Relaxed structures from a DFT study of a free-standing 2.37 nm thick (111) film of Ag (Fm-3m); 10 atomic layers

They can include metastable forms, forms that only their symmetry keeps from distorting, and reference structures, such as a clean host or a free molecule. Many lattices were held, and may come from another functional.

A film (10 Ag atoms), relaxed in r2SCAN:
10
Lattice="2.9027 0 0 1.4514 2.5138 0 0 0 36.3" pbc="T T F"
Ag 0 0 7.544
Ag 2.903 1.676 9.902
Ag 1.451 0.838 12.248
Ag 0 0 14.603
Ag 2.903 1.676 16.973
Ag 1.451 0.838 19.327
Ag 0 0 21.697
Ag 2.903 1.676 24.052
Ag 1.451 0.838 26.398
Ag 0 0 28.756
